Relaxed structures: P4/nmm SrHCl(001) on R-3m RbErS2(0001)

5 cells of SrHCl(001) on 6 of RbErS2(0001), with [100] along [11-20]; the film is strained by +1.8% and −2.1% in the plane and +0.3% along its normal. The learned potential PET-MAD placed the film on the substrate, for up to three pairs of terminations. DFT then relaxed up to 6 Å on each side of the interface, with the rest of the substrate held and the rest of the film rigid, and the same atoms of each slab alone.

The interface (30 Cl, 18 Er, 30 H, 18 Rb, 36 S and 30 Sr atoms), relaxed in r2SCAN+rVV10:
162
Lattice="-1.9996 3.4635 0 -17.9968 -10.3904 0 0 0 60.48" pbc="T T F"
Rb -16.019 -6.94 7.707
Rb -10.021 -3.477 7.707
Rb -4.022 -0.013 7.707
S -17.998 -8.079 9.79
S -14.004 -8.083 9.77
S -11.999 -4.616 9.79
S -8.005 -4.62 9.77
S -6 -1.153 9.79
S -2.006 -1.156 9.77
Er -13.988 -5.767 11.249
Er -7.989 -2.304 11.249
Er -1.99 1.16 11.249
Er -16.018 -9.246 11.283
Er -10.019 -5.783 11.283
Er -4.021 -2.319 11.283
S -15.988 -6.919 12.769
S -12.013 -6.933 12.769
S -9.989 -3.455 12.769
S -6.014 -3.469 12.769
S -3.99 0.008 12.769
S -0.015 -0.006 12.769
Rb -17.997 -8.081 15.087
Rb -13.997 -8.081 15.087
Rb -11.998 -4.618 15.087
Rb -7.999 -4.618 15.087
Rb -5.999 -1.154 15.087
Rb -2 -1.154 15.087
S -15.997 -9.236 17.431
S -13.998 -5.772 17.431
S -9.998 -5.772 17.431
S -7.999 -2.309 17.431
S -3.999 -2.309 17.431
S -2 1.155 17.431
Er -15.997 -6.927 18.892
Er -11.998 -6.927 18.892
Er -9.998 -3.463 18.892
Er -5.999 -3.463 18.892
Er -3.999 0 18.892
Er 0 0 18.892
S -17.997 -8.081 20.352
S -13.997 -8.081 20.352
S -11.998 -4.618 20.352
S -7.999 -4.618 20.352
S -5.999 -1.154 20.352
S -2 -1.154 20.352
Rb -15.997 -9.236 22.696
Rb -13.998 -5.772 22.696
Rb -9.998 -5.772 22.696
Rb -7.999 -2.309 22.696
Rb -3.999 -2.309 22.696
Rb -2 1.155 22.696
S -11.992 -6.92 25.041
S -10.011 -3.468 25.045
S -5.991 -3.456 25.046
S -17.988 -10.382 25.054
S -16.013 -6.932 25.051
S -4.013 -0.005 25.052
Er -18.02 -8.091 26.535
Er -13.984 -8.07 26.498
Er -12.021 -4.627 26.516
Er -7.984 -4.606 26.497
Er -6.024 -1.166 26.528
Er -1.986 -1.144 26.503
S -15.996 -9.23 27.988
S -13.997 -5.768 27.962
S -10.006 -5.772 27.971
S -8.008 -2.311 27.967
S -4.006 -2.31 27.981
S -2.006 1.154 27.972
Rb -15.967 -6.902 30.012
Rb -10.013 -3.464 30.002
Rb -3.999 0.003 30.014
Cl -14.871 -6.265 33.72
Cl -11.199 -4.145 33.728
Cl -4.037 -0.009 33.712
Cl -18.415 -8.311 33.79
Cl -7.657 -2.1 33.784
Sr -12.035 -6.936 34.811
Sr -4.851 -2.788 34.846
Sr -1.224 -0.694 34.849
Sr -15.643 -9.021 34.898
Sr -8.428 -4.855 34.9
H -13.036 -5.205 36.232
H -3.039 -1.741 36.243
H -17.441 -10.057 36.281
H -13.824 -7.969 36.253
H -16.63 -7.28 36.294
H -10.248 -5.904 36.255
H -6.631 -3.816 36.279
H -9.44 -3.13 36.295
H -5.835 -1.047 36.259
H -2.242 1.028 36.261
Sr -18.439 -8.324 37.681
Sr -14.829 -6.24 37.671
Sr -11.243 -4.17 37.672
Sr -7.633 -2.085 37.681
Sr -4.038 -0.01 37.666
Cl -15.636 -9.015 38.702
Cl -12.036 -6.937 38.702
Cl -8.437 -4.859 38.702
Cl -4.838 -2.781 38.702
Cl -1.238 -0.702 38.702
Cl -18.435 -8.322 40.765
Cl -14.836 -6.244 40.765
Cl -11.237 -4.166 40.765
Cl -7.637 -2.088 40.765
Cl -4.038 -0.01 40.765
Sr -15.636 -9.015 41.802
Sr -12.036 -6.937 41.802
Sr -8.437 -4.859 41.802
Sr -4.838 -2.781 41.802
Sr -1.238 -0.702 41.802
H -17.435 -10.054 43.215
H -13.836 -7.976 43.215
H -16.636 -7.283 43.215
H -10.237 -5.898 43.215
H -13.036 -5.205 43.215
H -6.637 -3.82 43.215
H -9.437 -3.127 43.215
H -3.038 -1.741 43.215
H -5.838 -1.049 43.215
H -2.238 1.029 43.215
Sr -18.435 -8.322 44.627
Sr -14.836 -6.244 44.627
Sr -11.237 -4.166 44.627
Sr -7.637 -2.088 44.627
Sr -4.038 -0.01 44.627
Cl -15.636 -9.015 45.665
Cl -12.036 -6.937 45.665
Cl -8.437 -4.859 45.665
Cl -4.838 -2.781 45.665
Cl -1.238 -0.702 45.665
Cl -18.435 -8.322 47.727
Cl -14.836 -6.244 47.727
Cl -11.237 -4.166 47.727
Cl -7.637 -2.088 47.727
Cl -4.038 -0.01 47.727
Sr -15.644 -9.014 48.781
Sr -12.044 -6.936 48.781
Sr -8.445 -4.858 48.781
Sr -4.845 -2.78 48.781
Sr -1.246 -0.702 48.781
H -17.442 -10.053 50.182
H -13.843 -7.974 50.182
H -16.641 -7.282 50.184
H -10.243 -5.896 50.182
H -13.042 -5.204 50.184
H -6.644 -3.818 50.182
H -9.443 -3.126 50.184
H -3.045 -1.74 50.182
H -5.843 -1.048 50.184
H -2.244 1.03 50.184
Sr -18.439 -8.32 51.587
Sr -14.84 -6.242 51.587
Sr -11.241 -4.164 51.587
Sr -7.641 -2.086 51.587
Sr -4.042 -0.008 51.587
Cl -15.639 -9.011 52.706
Cl -12.04 -6.933 52.706
Cl -8.441 -4.855 52.706
Cl -4.841 -2.777 52.706
Cl -1.242 -0.699 52.706

The strained slab of P4/nmm SrHCl(001) alone (30 Cl, 30 H and 30 Sr atoms), relaxed in r2SCAN+rVV10:
90
Lattice="-1.9996 3.4635 0 -17.9968 -10.3904 0 0 0 32" pbc="T T F"
Cl -18.438 -8.321 6.507
Cl -14.839 -6.243 6.507
Cl -11.239 -4.165 6.507
Cl -7.64 -2.087 6.507
Cl -4.041 -0.009 6.507
Sr -15.639 -9.013 7.625
Sr -12.04 -6.936 7.625
Sr -8.441 -4.857 7.625
Sr -4.841 -2.779 7.625
Sr -1.242 -0.701 7.625
H -17.442 -10.056 9.03
H -13.842 -7.978 9.03
H -16.642 -7.284 9.032
H -10.243 -5.9 9.03
H -13.043 -5.206 9.032
H -6.643 -3.821 9.03
H -9.443 -3.128 9.032
H -3.044 -1.743 9.03
H -5.844 -1.05 9.032
H -2.245 1.028 9.032
Sr -18.439 -8.324 10.436
Sr -14.84 -6.246 10.436
Sr -11.241 -4.168 10.436
Sr -7.641 -2.09 10.436
Sr -4.042 -0.012 10.436
Cl -15.64 -9.018 11.489
Cl -12.041 -6.94 11.489
Cl -8.441 -4.862 11.489
Cl -4.842 -2.784 11.489
Cl -1.242 -0.706 11.489
Cl -18.439 -8.326 13.552
Cl -14.84 -6.248 13.552
Cl -11.241 -4.17 13.552
Cl -7.641 -2.091 13.552
Cl -4.042 -0.013 13.552
Sr -15.64 -9.018 14.589
Sr -12.041 -6.94 14.589
Sr -8.441 -4.862 14.589
Sr -4.842 -2.784 14.589
Sr -1.242 -0.706 14.589
H -17.44 -10.057 16.002
H -13.84 -7.979 16.002
H -16.64 -7.287 16.002
H -10.241 -5.901 16.002
H -13.04 -5.209 16.002
H -6.642 -3.823 16.002
H -9.441 -3.13 16.002
H -3.042 -1.745 16.002
H -5.842 -1.052 16.002
H -2.242 1.026 16.002
Sr -18.439 -8.326 17.414
Sr -14.84 -6.248 17.414
Sr -11.241 -4.17 17.414
Sr -7.641 -2.091 17.414
Sr -4.042 -0.013 17.414
Cl -15.64 -9.018 18.452
Cl -12.041 -6.94 18.452
Cl -8.441 -4.862 18.452
Cl -4.842 -2.784 18.452
Cl -1.242 -0.706 18.452
Cl -18.439 -8.326 20.514
Cl -14.84 -6.248 20.514
Cl -11.241 -4.17 20.514
Cl -7.641 -2.091 20.514
Cl -4.042 -0.013 20.514
Sr -15.648 -9.018 21.567
Sr -12.048 -6.94 21.567
Sr -8.449 -4.862 21.567
Sr -4.85 -2.783 21.567
Sr -1.25 -0.705 21.567
H -17.446 -10.056 22.969
H -13.847 -7.978 22.969
H -16.645 -7.286 22.971
H -10.248 -5.9 22.969
H -13.046 -5.208 22.971
H -6.648 -3.822 22.969
H -9.447 -3.13 22.971
H -3.049 -1.744 22.969
H -5.847 -1.051 22.971
H -2.248 1.027 22.971
Sr -18.444 -8.324 24.374
Sr -14.844 -6.246 24.374
Sr -11.245 -4.168 24.374
Sr -7.645 -2.09 24.374
Sr -4.046 -0.012 24.374
Cl -15.644 -9.015 25.493
Cl -12.044 -6.937 25.493
Cl -8.445 -4.859 25.493
Cl -4.846 -2.781 25.493
Cl -1.246 -0.703 25.493
